Relaxed structures: Im-3m Li(111) on R3m MoS2(0001)

3 cells of Li(111) on 7 of MoS2(0001), with [1-21] along [41-50]; the film is strained by −1.2% and −1.2% in the plane and +0.7% along its normal. The learned potential PET-MAD placed the film on the substrate, for up to three pairs of terminations. DFT then relaxed up to 6 Å on each side of the interface, with the rest of the substrate held and the rest of the film rigid, and the same atoms of each slab alone.

The interface (Li36Mo28S56), relaxed in r2SCAN+rVV10:
120
Lattice="-1.5888 8.2555 0 -6.3551 -5.5037 0 0 0 48" pbc="T T F"
S -6.357 -1.825 7.075
S -3.18 -1.825 7.075
S -4.768 0.927 7.075
S -1.591 0.926 7.075
S -6.357 3.678 7.075
S -3.18 3.678 7.075
S -1.591 6.43 7.075
Mo -4.769 -2.743 8.63
Mo -6.358 0.008 8.63
Mo -3.18 0.008 8.63
Mo -0.003 0.009 8.63
Mo -4.769 2.76 8.63
Mo -1.591 2.76 8.63
Mo -3.18 5.512 8.63
S -6.357 -1.824 10.184
S -3.18 -1.824 10.184
S -4.768 0.928 10.184
S -1.591 0.928 10.184
S -6.357 3.679 10.184
S -3.179 3.679 10.184
S -1.591 6.431 10.184
S -4.766 -2.752 13.219
S -6.355 0 13.219
S -3.178 0 13.219
S 0 0 13.219
S -4.766 2.752 13.219
S -1.589 2.752 13.219
S -3.178 5.504 13.219
Mo -6.355 -3.669 14.773
Mo -4.766 -0.917 14.773
Mo -1.589 -0.917 14.773
Mo -6.355 1.835 14.773
Mo -3.178 1.835 14.773
Mo -4.766 4.586 14.773
Mo -1.589 4.586 14.773
S -4.766 -2.752 16.328
S -6.355 0 16.328
S -3.178 0 16.328
S 0 0 16.328
S -4.766 2.752 16.328
S -1.589 2.752 16.328
S -3.178 5.504 16.328
S -6.355 -3.669 19.421
S -4.766 -0.917 19.421
S -1.589 -0.917 19.421
S -6.355 1.835 19.421
S -3.178 1.835 19.421
S -4.766 4.586 19.421
S -1.589 4.586 19.421
Mo -6.355 -1.835 20.976
Mo -3.178 -1.835 20.976
Mo -4.766 0.917 20.976
Mo -1.589 0.917 20.976
Mo -6.355 3.669 20.976
Mo -3.178 3.669 20.976
Mo -1.589 6.421 20.976
S -6.355 -3.669 22.531
S -4.766 -0.917 22.531
S -1.589 -0.917 22.531
S -6.355 1.835 22.531
S -3.178 1.835 22.531
S -4.766 4.586 22.531
S -1.589 4.586 22.531
S -3.173 -1.855 25.54
S -6.347 -1.835 25.532
S -6.366 3.661 25.534
S -1.588 6.41 25.534
S -4.769 0.907 25.566
S -1.582 0.905 25.563
S -3.175 3.659 25.565
Mo -4.773 -2.763 27.095
Mo -6.387 -0.016 27.105
Mo -3.174 -0.043 27.099
Mo -7.922 2.718 27.102
Mo -4.804 2.766 27.099
Mo -1.548 2.761 27.099
Mo -3.164 5.52 27.104
S -3.188 -1.875 28.723
S -6.321 -1.839 28.731
S -4.763 0.901 28.69
S -1.58 0.906 28.692
S -6.373 3.684 28.731
S -3.177 3.658 28.694
S -1.588 6.408 28.768
Li -3.134 -0.038 30.301
Li -4.802 2.726 30.311
Li -1.573 2.799 30.309
Li -6.188 0.02 30.463
Li -0.095 0.118 30.477
Li -3.227 5.347 30.47
Li -4.759 -2.763 30.755
Li -3.14 1.817 32.505
Li -1.56 6.399 32.52
Li -6.942 -1.964 32.966
Li -2.965 -1.286 32.959
Li -5.934 3.209 32.951
Li -5.298 0.317 33.687
Li -0.766 0.715 33.69
Li -3.423 4.44 33.686
Li -4.776 -2.757 34.88
Li -3.159 1.832 35.212
Li -1.588 6.405 35.188
Li -2.643 -0.919 35.96
Li -5.821 2.75 35.96
Li -1.054 3.667 35.96
Li -5.295 -0.006 36.842
Li -0.528 0.911 36.842
Li -3.706 4.58 36.842
Li -4.769 -2.758 37.976
Li -3.18 1.828 37.976
Li -1.591 6.415 37.976
Li -2.649 -0.921 38.996
Li -5.826 2.748 38.996
Li -1.06 3.665 38.996
Li -5.303 -0.005 39.669
Li -0.537 0.912 39.669
Li -3.715 4.581 39.669
Li -4.775 -2.755 41.036
Li -3.186 1.832 41.036
Li -1.597 6.418 41.036

The strained slab of Im-3m Li(111) alone (Li36), relaxed in r2SCAN+rVV10:
36
Lattice="-1.5888 8.2555 0 -6.3551 -5.5037 0 0 0 25.6" pbc="T T F"
Li -2.635 -0.9 7.199
Li -5.827 2.741 7.203
Li -1.054 3.653 7.197
Li -5.295 -0.012 8.467
Li -0.526 0.917 8.483
Li -3.705 4.588 8.457
Li -4.754 -2.76 9.173
Li -3.177 1.832 9.174
Li -1.581 6.412 9.174
Li -2.639 -0.925 10.239
Li -5.819 2.742 10.239
Li -1.047 3.656 10.236
Li -5.297 -0.009 11.29
Li -0.528 0.906 11.3
Li -3.702 4.571 11.285
Li -4.761 -2.766 12.203
Li -3.176 1.817 12.212
Li -1.589 6.405 12.208
Li -2.636 -0.942 13.325
Li -5.813 2.728 13.325
Li -1.047 3.645 13.325
Li -5.287 -0.029 14.206
Li -0.521 0.888 14.206
Li -3.699 4.557 14.206
Li -4.761 -2.781 15.34
Li -3.172 1.806 15.34
Li -1.584 6.392 15.34
Li -2.642 -0.944 16.361
Li -5.819 2.725 16.361
Li -1.053 3.643 16.361
Li -5.296 -0.028 17.033
Li -0.53 0.89 17.033
Li -3.707 4.559 17.033
Li -4.768 -2.777 18.4
Li -3.179 1.809 18.4
Li -1.59 6.396 18.4
